Relaxed crystal structures

BiFeO3 (Pna21), relaxed in HSE06:
{"group": "Pna2_1", "cell": {"a": 5.34, "b": 5.328, "c": 9.608}, "sites": [["Bi", "4a", 0.5637, 0.4824, 0.459], ["Fe", "4a", 0.0273, 0.5121, 0.248], ["O", "4a", 0.0456, 0.5407, 0.0576], ["O", "4a", 0.269, 0.7577, 0.3194], ["O", "4a", 0.2676, 0.2497, 0.3121]]}
